Relaxed structures from a DFT study of CH3CH(CH)NCHCH adsorbed on Ni/Si-terminated NiSi(010) (axes b < a < c)

They can include metastable forms and reference structures, such as a clean host or a free molecule. Learned potentials proposed many of the starting structures, and made any amorphous part.

A slab (C5H7NNi40Si40), relaxed in rev-vdW-DF2 with the first 32 atoms held:
93
Lattice="11.2008 0 0 -5.6004 10.3126 0 0 0 25" pbc="T T F"
Ni 1.742 0.04 6
Ni 7.342 0.04 6
Si -0.473 0.931 6
Si 5.128 0.931 6
Ni 1.058 2.618 6
Ni 6.659 2.618 6
Si 3.273 3.509 6
Si 8.873 3.509 6
Ni 1.742 5.196 6
Ni 7.343 5.196 6
Si -0.473 6.087 6
Si 5.128 6.087 6
Ni 1.058 7.774 6
Ni 6.659 7.774 6
Si -2.328 8.666 6
Si 3.273 8.666 6
Si 2.328 1.647 7.682
Si 7.928 1.647 7.682
Ni -1.058 2.538 7.682
Ni 4.542 2.538 7.682
Si 0.473 4.225 7.682
Si 6.073 4.225 7.682
Ni -1.742 5.117 7.682
Ni 3.858 5.117 7.682
Si -3.273 6.803 7.682
Si 2.328 6.803 7.682
Ni -1.058 7.695 7.682
Ni 4.542 7.695 7.682
Si 0.473 9.382 7.682
Si 6.073 9.382 7.682
Ni -1.742 10.273 7.682
Ni 3.858 10.273 7.682
Ni 7.352 0.04 9.337
Si -0.466 0.924 9.348
Si 5.147 0.935 9.345
Ni 1.042 2.627 9.336
Si 8.872 3.517 9.344
Si 3.235 3.553 9.322
Ni 7.36 5.218 9.341
Si -0.465 6.06 9.339
Ni 1.05 7.778 9.349
Si -2.348 8.649 9.332
Si 3.273 8.668 9.348
Ni 1.747 0.033 9.361
Ni 6.67 2.643 9.387
Ni 1.729 5.232 9.399
Si 5.134 6.114 9.356
Ni 6.677 7.78 9.425
Ni 4.512 2.595 10.926
Si 2.359 1.646 10.992
Si 7.974 1.607 11.016
Ni -1.059 2.513 11.032
Si 0.454 4.184 11.04
Si 6.052 4.315 11.021
Ni 3.869 5.184 11.037
Ni -1.084 7.642 10.951
Si 0.436 9.36 10.988
Ni -1.734 10.239 10.999
Ni 3.883 10.253 11.047
Ni -1.716 5.087 11.066
Si -3.236 6.739 11.137
Si 2.298 6.872 11.082
Ni 4.513 7.731 11.065
Si 6.071 9.393 11.059
Ni 6.594 2.636 12.378
Ni 7.259 0.093 12.535
Ni 1.749 5.221 12.507
Ni 1.802 0.085 12.557
Si 5.115 0.991 12.568
Ni 1.097 2.624 12.555
Si 3.204 3.488 12.614
Si 8.752 3.457 12.59
Ni 6.752 7.867 12.589
Si -0.348 0.895 12.675
Ni 7.256 5.188 12.737
Si -0.379 5.973 12.732
Si 5.23 6.164 12.652
Ni 0.877 7.86 12.671
Si -2.239 8.709 12.749
Si 3.087 8.665 12.687
C -0.741 8.352 13.905
C 8.49 4.105 14.292
N -1.209 6.042 14.336
H -0.356 9.295 14.325
C -2.185 5.269 14.839
H 7.802 3.559 14.944
C -0.927 7.326 15.01
H 1.177 6.929 15.385
H -1.821 7.583 15.612
H -2.586 5.611 15.803
C 0.275 7.212 15.949
H 0.462 8.177 16.442
H 0.091 6.45 16.722

A slab (C5H7NNi40Si40), relaxed in rev-vdW-DF2 with the first 32 atoms held:
93
Lattice="11.2008 0 0 -5.6004 10.3126 0 0 0 25" pbc="T T F"
Ni 1.742 0.04 6
Ni 7.342 0.04 6
Si -0.473 0.931 6
Si 5.128 0.931 6
Ni 1.058 2.618 6
Ni 6.659 2.618 6
Si 3.273 3.509 6
Si 8.873 3.509 6
Ni 1.742 5.196 6
Ni 7.343 5.196 6
Si -0.473 6.087 6
Si 5.128 6.087 6
Ni 1.058 7.774 6
Ni 6.659 7.774 6
Si -2.328 8.666 6
Si 3.273 8.666 6
Si 2.328 1.647 7.682
Si 7.928 1.647 7.682
Ni -1.058 2.538 7.682
Ni 4.542 2.538 7.682
Si 0.473 4.225 7.682
Si 6.073 4.225 7.682
Ni -1.742 5.117 7.682
Ni 3.858 5.117 7.682
Si -3.273 6.803 7.682
Si 2.328 6.803 7.682
Ni -1.058 7.695 7.682
Ni 4.542 7.695 7.682
Si 0.473 9.382 7.682
Si 6.073 9.382 7.682
Ni -1.742 10.273 7.682
Ni 3.858 10.273 7.682
Ni 7.353 0.053 9.345
Si 5.147 0.914 9.349
Ni 1.042 2.619 9.339
Si 3.226 3.533 9.317
Si -0.468 6.056 9.35
Si 5.136 6.126 9.344
Ni 1.046 7.783 9.345
Si -2.331 8.674 9.333
Si 3.261 8.678 9.341
Ni 1.746 0.038 9.362
Si -0.476 0.924 9.354
Ni 6.671 2.63 9.383
Si 8.871 3.519 9.352
Ni 1.722 5.22 9.395
Ni 7.358 5.217 9.36
Ni 6.677 7.796 9.403
Ni 4.515 2.55 10.919
Ni -1.055 7.666 10.94
Si 2.363 1.63 11.004
Ni -1.075 2.512 11.024
Si 0.447 4.173 11.046
Si 5.994 4.269 10.969
Ni 3.848 5.17 10.98
Ni 4.494 7.734 11.041
Si 0.468 9.376 11.011
Si 6.052 9.398 11.046
Ni -1.711 10.236 11.047
Si 7.968 1.634 11.058
Ni -1.705 5.094 11.098
Si -3.186 6.806 11.064
Si 2.291 6.87 11.065
Ni 3.866 10.259 11.056
Ni 6.607 2.692 12.438
Ni 1.784 5.203 12.48
Ni 7.258 5.24 12.495
Ni 6.716 7.828 12.526
Ni 1.794 0.058 12.557
Ni 7.272 0.106 12.577
Si 5.14 1.009 12.622
Ni 1.117 2.62 12.555
Si 3.246 3.476 12.626
Si 5.181 6.134 12.623
Si -0.338 0.9 12.655
Si 8.765 3.511 12.683
Ni 0.885 7.828 12.67
Si -2.292 8.647 12.75
Si 3.083 8.65 12.692
Si -0.346 5.948 12.756
C -0.82 8.181 13.889
H -0.375 9.117 14.266
N -1.025 5.848 14.389
C 9.237 3.606 14.465
C -1.535 4.768 15.048
C -0.992 7.175 15.029
H 8.891 2.817 15.139
H -1.969 7.334 15.528
H 1.104 7.154 15.577
H -1.6 4.889 16.138
C 0.126 7.281 16.066
H 0.102 8.268 16.55
H 0.021 6.511 16.845

A slab (C5H7NNi40Si40), relaxed in rev-vdW-DF2 with the first 32 atoms held:
93
Lattice="11.2008 0 0 -5.6004 10.3126 0 0 0 25" pbc="T T F"
Ni 1.742 0.04 6
Ni 7.342 0.04 6
Si -0.473 0.931 6
Si 5.128 0.931 6
Ni 1.058 2.618 6
Ni 6.659 2.618 6
Si 3.273 3.509 6
Si 8.873 3.509 6
Ni 1.742 5.196 6
Ni 7.343 5.196 6
Si -0.473 6.087 6
Si 5.128 6.087 6
Ni 1.058 7.774 6
Ni 6.659 7.774 6
Si -2.328 8.666 6
Si 3.273 8.666 6
Si 2.328 1.647 7.682
Si 7.928 1.647 7.682
Ni -1.058 2.538 7.682
Ni 4.542 2.538 7.682
Si 0.473 4.225 7.682
Si 6.073 4.225 7.682
Ni -1.742 5.117 7.682
Ni 3.858 5.117 7.682
Si -3.273 6.803 7.682
Si 2.328 6.803 7.682
Ni -1.058 7.695 7.682
Ni 4.542 7.695 7.682
Si 0.473 9.382 7.682
Si 6.073 9.382 7.682
Ni -1.742 10.273 7.682
Ni 3.858 10.273 7.682
Ni 7.359 0.037 9.34
Si -0.465 0.941 9.349
Si 5.174 0.955 9.317
Si 3.267 3.545 9.345
Si 8.87 3.477 9.349
Ni 7.356 5.201 9.345
Si -0.463 6.1 9.33
Si 5.143 6.101 9.341
Ni 6.652 7.791 9.345
Ni 1.733 0.046 9.383
Ni 1.044 2.642 9.36
Ni 6.68 2.645 9.392
Ni 1.729 5.214 9.398
Ni 1.058 7.779 9.366
Si -2.342 8.649 9.353
Si 3.279 8.656 9.353
Ni -1.745 5.093 10.935
Ni -1.715 10.29 10.923
Si 7.954 1.598 11.045
Si 2.404 1.688 10.969
Ni 4.552 2.584 10.981
Ni 3.908 5.155 11.041
Si -3.268 6.802 11.014
Si 2.348 6.811 11.046
Si 0.433 9.368 11.007
Ni 3.876 10.249 11.017
Ni -1.095 2.513 11.094
Si 0.385 4.23 11.054
Si 6.106 4.288 11.063
Ni -1.089 7.655 11.052
Ni 4.536 7.68 11.055
Si 6.033 9.371 11.058
Ni 1.786 0.115 12.449
Ni 6.62 2.631 12.48
Ni 1.135 2.664 12.487
Ni 1.684 5.24 12.524
Ni 7.283 0.045 12.555
Si 5.151 0.906 12.634
Si 3.22 3.545 12.629
Ni 1.004 7.79 12.552
Ni 6.728 7.845 12.578
Si 3.13 8.634 12.644
Si -2.339 8.746 12.632
Si -0.371 0.934 12.691
Ni 7.517 5.25 12.667
Si -0.511 6.062 12.743
Si 5.321 6.074 12.684
Si 8.755 3.376 12.751
C -1.981 5.596 13.894
H -2.425 6.53 14.277
C 10.253 0.978 14.447
N -1.756 3.266 14.377
C 9.832 2.135 15.042
C -1.808 4.587 15.031
H 10.482 0.137 15.107
H 0.343 4.764 15.282
H 8.491 4.632 15.677
C -0.571 4.872 15.886
H 9.78 2.203 16.137
H -0.619 5.904 16.265
H -0.504 4.196 16.75

A slab (C5H7NNi40Si40), relaxed in rev-vdW-DF2 with the first 32 atoms held:
93
Lattice="11.2008 0 0 -5.6004 10.3126 0 0 0 25" pbc="T T F"
Ni 1.742 0.04 6
Ni 7.342 0.04 6
Si -0.473 0.931 6
Si 5.128 0.931 6
Ni 1.058 2.618 6
Ni 6.659 2.618 6
Si 3.273 3.509 6
Si 8.873 3.509 6
Ni 1.742 5.196 6
Ni 7.343 5.196 6
Si -0.473 6.087 6
Si 5.128 6.087 6
Ni 1.058 7.774 6
Ni 6.659 7.774 6
Si -2.328 8.666 6
Si 3.273 8.666 6
Si 2.328 1.647 7.682
Si 7.928 1.647 7.682
Ni -1.058 2.538 7.682
Ni 4.542 2.538 7.682
Si 0.473 4.225 7.682
Si 6.073 4.225 7.682
Ni -1.742 5.117 7.682
Ni 3.858 5.117 7.682
Si -3.273 6.803 7.682
Si 2.328 6.803 7.682
Ni -1.058 7.695 7.682
Ni 4.542 7.695 7.682
Si 0.473 9.382 7.682
Si 6.073 9.382 7.682
Ni -1.742 10.273 7.682
Ni 3.858 10.273 7.682
Si -0.454 0.931 9.347
Si 5.153 0.932 9.348
Si 3.248 3.494 9.334
Si -0.473 6.098 9.348
Si 5.146 6.125 9.327
Ni 1.056 7.789 9.335
Si -2.328 8.671 9.347
Ni 1.744 0.04 9.357
Ni 7.362 0.032 9.352
Ni 1.059 2.629 9.369
Ni 6.662 2.631 9.363
Si 8.874 3.532 9.356
Ni 1.731 5.211 9.363
Ni 7.343 5.211 9.38
Ni 6.652 7.795 9.36
Si 3.294 8.651 9.385
Ni 3.848 5.128 10.912
Si 2.369 1.636 11.03
Si 7.963 1.625 11.014
Ni -1.05 2.544 11.014
Ni 4.521 2.536 11.026
Si 0.437 4.237 11.036
Si 6.002 4.241 11.012
Ni -1.723 5.138 11.05
Si -3.263 6.822 11.026
Si 2.321 6.845 11.04
Ni -1.078 7.704 11.043
Si 0.494 9.355 11.049
Ni -1.712 10.264 11.017
Ni 3.9 10.283 11.031
Ni 4.507 7.655 11.128
Si 6.064 9.352 11.063
Ni 6.66 2.644 12.497
Ni 1.171 2.681 12.549
Ni 1.741 5.228 12.508
Ni 7.351 5.212 12.475
Ni 1.731 0.092 12.579
Ni 7.343 0.104 12.591
Si 5.213 0.922 12.631
Si 8.774 3.472 12.624
Ni 6.614 7.74 12.589
Si -2.488 8.645 12.627
Si -0.368 0.984 12.663
Si 3.364 3.657 12.722
Si -0.389 6.124 12.672
Ni 1.1 7.871 12.668
Si 3.223 8.725 12.682
Si 5.174 5.898 12.77
C 4.31 4.706 14.078
N 2.091 5.689 14.348
C 0.013 6.904 14.308
H 5.121 4.185 14.611
C 1.213 6.483 14.94
H -0.664 7.536 14.888
C 3.297 5.266 15.076
H 3.726 6.154 15.585
H 2.488 3.335 15.656
H 1.443 6.846 15.955
C 2.939 4.217 16.138
H 3.839 3.899 16.686
H 2.217 4.622 16.861

A slab (C5H7NNi40Si40), relaxed in rev-vdW-DF2 with the first 32 atoms held:
93
Lattice="11.2008 0 0 -5.6004 10.3126 0 0 0 25" pbc="T T F"
Ni 1.742 0.04 6
Ni 7.342 0.04 6
Si -0.473 0.931 6
Si 5.128 0.931 6
Ni 1.058 2.618 6
Ni 6.659 2.618 6
Si 3.273 3.509 6
Si 8.873 3.509 6
Ni 1.742 5.196 6
Ni 7.343 5.196 6
Si -0.473 6.087 6
Si 5.128 6.087 6
Ni 1.058 7.774 6
Ni 6.659 7.774 6
Si -2.328 8.666 6
Si 3.273 8.666 6
Si 2.328 1.647 7.682
Si 7.928 1.647 7.682
Ni -1.058 2.538 7.682
Ni 4.542 2.538 7.682
Si 0.473 4.225 7.682
Si 6.073 4.225 7.682
Ni -1.742 5.117 7.682
Ni 3.858 5.117 7.682
Si -3.273 6.803 7.682
Si 2.328 6.803 7.682
Ni -1.058 7.695 7.682
Ni 4.542 7.695 7.682
Si 0.473 9.382 7.682
Si 6.073 9.382 7.682
Ni -1.742 10.273 7.682
Ni 3.858 10.273 7.682
Si -0.468 0.936 9.347
Si 5.153 0.917 9.33
Ni 1.052 2.622 9.337
Si 8.869 3.502 9.349
Ni 7.36 5.202 9.336
Si -0.47 6.099 9.345
Si 5.164 6.131 9.322
Ni 1.043 7.798 9.342
Si -2.332 8.635 9.342
Ni 1.753 0.039 9.351
Ni 7.328 0.042 9.425
Ni 6.656 2.618 9.361
Si 3.26 3.513 9.351
Ni 1.733 5.216 9.388
Ni 6.672 7.811 9.393
Si 3.268 8.689 9.356
Ni 3.888 5.178 10.932
Ni -1.712 10.225 10.947
Si 2.365 1.627 10.989
Ni -1.083 2.516 11.045
Ni 4.538 2.498 11.006
Si 0.42 4.188 11.014
Si 6.04 4.225 10.995
Ni -1.744 5.096 11.03
Si -3.259 6.766 11.038
Si 2.348 6.894 11.024
Ni 4.533 7.754 11.037
Si 7.93 1.658 11.058
Ni -1.088 7.667 11.075
Si 0.44 9.315 11.134
Si -5.105 9.441 11.075
Ni 3.886 10.308 11.058
Ni 1.799 5.213 12.379
Ni 1.133 2.669 12.529
Ni 6.655 7.805 12.514
Ni 7.26 0.125 12.586
Ni 6.603 2.664 12.557
Si 3.278 3.57 12.563
Ni 7.304 5.204 12.554
Si -0.358 6.041 12.592
Si 5.197 6.071 12.621
Ni 1.919 0.11 12.655
Si -0.29 0.922 12.681
Si 5.059 0.961 12.741
Si 8.751 3.477 12.677
Ni 1.143 7.769 12.737
Si -2.417 8.546 12.75
Si 3.18 8.734 12.664
C 3.542 0.609 13.874
H 3.134 1.559 14.257
C -0.107 6.686 14.295
N -1.596 8.631 14.365
H 0.568 6.126 14.949
C -0.637 7.839 14.864
C -1.925 9.926 15.013
H -2.915 9.81 15.497
H 5.692 0.14 15.666
H -0.246 8.137 15.841
C 4.67 0.083 16.073
H 4.375 1.093 16.391
H -0.929 9.756 16.969
